Relaxed structures: FePt4Pd4

Films of FePt4Pd4 were cut with (100) or (110) faces. Each has the bulk's composition, and bare surfaces. Indices refer to the conventional cell of the ordered crystal (I4/mmm). The in-plane lattice was held at the bulk's, and all atoms relaxed.

The (100) surface of FePt4Pd4 (I4/mmm), 8.2 Å film, spin-polarized, relaxed in r2SCAN:
18
Lattice="8.2891 0 0 0 3.8933 0 0 0 19.9088" pbc="T T F"
Pd 0 0 6.539
Pt 2.828 0 6.605
Pt 5.461 0 6.605
Fe 4.145 1.947 7.819
Pd 1.401 1.947 7.876
Pd 6.888 1.947 7.876
Pt 2.788 0 9.228
Pt 5.501 0 9.228
Pd 0 0 9.294
Pd 4.145 1.947 10.615
Pt 1.356 1.947 10.681
Pt 6.933 1.947 10.681
Pd 2.744 0 12.033
Pd 5.545 0 12.033
Fe 0 0 12.089
Pt 1.317 1.947 13.303
Pt 6.973 1.947 13.303
Pd 4.145 1.947 13.37

The (100) surface of FePt4Pd4 (I4/mmm), 8.2 Å film, spin-polarized, relaxed in PBEsol:
18
Lattice="8.213 0 0 0 3.8703 0 0 0 19.9088" pbc="T T F"
Pd 0 0 6.577
Pt 2.801 0 6.634
Pt 5.412 0 6.634
Fe 4.106 1.935 7.837
Pd 1.391 1.935 7.888
Pd 6.822 1.935 7.888
Pt 2.764 0 9.243
Pt 5.449 0 9.243
Pd 0 0 9.308
Pd 4.106 1.935 10.601
Pt 1.343 1.935 10.666
Pt 6.87 1.935 10.666
Pd 2.715 0 12.02
Pd 5.498 0 12.02
Fe 0 0 12.072
Pt 1.306 1.935 13.275
Pd 4.106 1.935 13.331
Pt 6.907 1.935 13.275
